Relaxed surfaces of MgN2Hf2O (P4/nmm)

Miller indices refer to the conventional cell with roughly a = 3.1 Å, c = 13.3 Å. A slab's termination, or an adsorbate's site, needn't be the most stable one. Unless it was free, the lattice is the bulk crystal's, which may come from another functional.

A (001) slab with Mg2O2 beyond the crystal's formula (4 Hf, 4 Mg, 4 N and 4 O atoms), relaxed in r2SCAN:
16
Lattice="3.1507 0 0 0 3.1507 0 0 0 30.4042" pbc="T T F"
Mg 0.788 0.788 7.528
O 2.363 2.363 7.527
O 0.788 0.788 9.589
Mg 2.363 2.363 9.55
N 2.363 2.363 11.711
Hf 0.788 0.788 11.839
N 0.788 0.788 14.071
Hf 2.363 2.363 14.068
Hf 0.788 0.788 16.337
N 2.363 2.363 16.333
Hf 2.363 2.363 18.565
N 0.788 0.788 18.694
O 2.363 2.363 20.815
Mg 0.788 0.788 20.854
O 0.788 0.788 22.877
Mg 2.363 2.363 22.877

A (001) slab (4 Hf, 2 Mg, 4 N and 2 O atoms), relaxed in r2SCAN:
12
Lattice="3.1507 0 0 0 3.1507 0 0 0 26.3261" pbc="T T F"
Mg 2.363 2.363 7.513
O 0.788 0.788 7.551
N 2.363 2.363 9.68
Hf 0.788 0.788 9.782
N 0.788 0.788 12.024
Hf 2.363 2.363 12.034
Hf 0.788 0.788 14.292
N 2.363 2.363 14.302
Hf 2.363 2.363 16.544
N 0.788 0.788 16.646
Mg 0.788 0.788 18.813
O 2.363 2.363 18.775

A (001) slab with Hf2N2 beyond the crystal's formula (6 Hf, 2 Mg, 6 N and 2 O atoms), relaxed in r2SCAN:
16
Lattice="3.1507 0 0 0 3.1507 0 0 0 30.7145" pbc="T T F"
N 0.788 0.788 7.489
Hf 2.363 2.363 7.706
N 2.363 2.363 9.818
Hf 0.788 0.788 9.884
Hf 2.363 2.363 12.038
N 0.788 0.788 12.232
Mg 0.788 0.788 14.338
O 2.363 2.363 14.338
O 0.788 0.788 16.377
Mg 2.363 2.363 16.377
N 2.363 2.363 18.483
Hf 0.788 0.788 18.677
Hf 2.363 2.363 20.831
N 0.788 0.788 20.897
Hf 0.788 0.788 23.008
N 2.363 2.363 23.225

A (001) slab with Hf4N4 beyond the crystal's formula (8 Hf, 2 Mg, 8 N and 2 O atoms), relaxed in r2SCAN:
20
Lattice="3.1507 0 0 0 3.1507 0 0 0 35.4078" pbc="T T F"
N 2.363 2.363 7.554
Hf 0.788 0.788 7.735
N 0.788 0.788 9.904
Hf 2.363 2.363 9.917
Hf 0.788 0.788 12.198
N 2.363 2.363 12.171
Hf 2.363 2.363 14.396
N 0.788 0.788 14.547
Mg 0.788 0.788 16.678
O 2.363 2.363 16.69
O 0.788 0.788 18.718
Mg 2.363 2.363 18.73
N 2.363 2.363 20.861
Hf 0.788 0.788 21.012
N 0.788 0.788 23.237
Hf 2.363 2.363 23.209
Hf 0.788 0.788 25.491
N 2.363 2.363 25.504
Hf 2.363 2.363 27.673
N 0.788 0.788 27.854
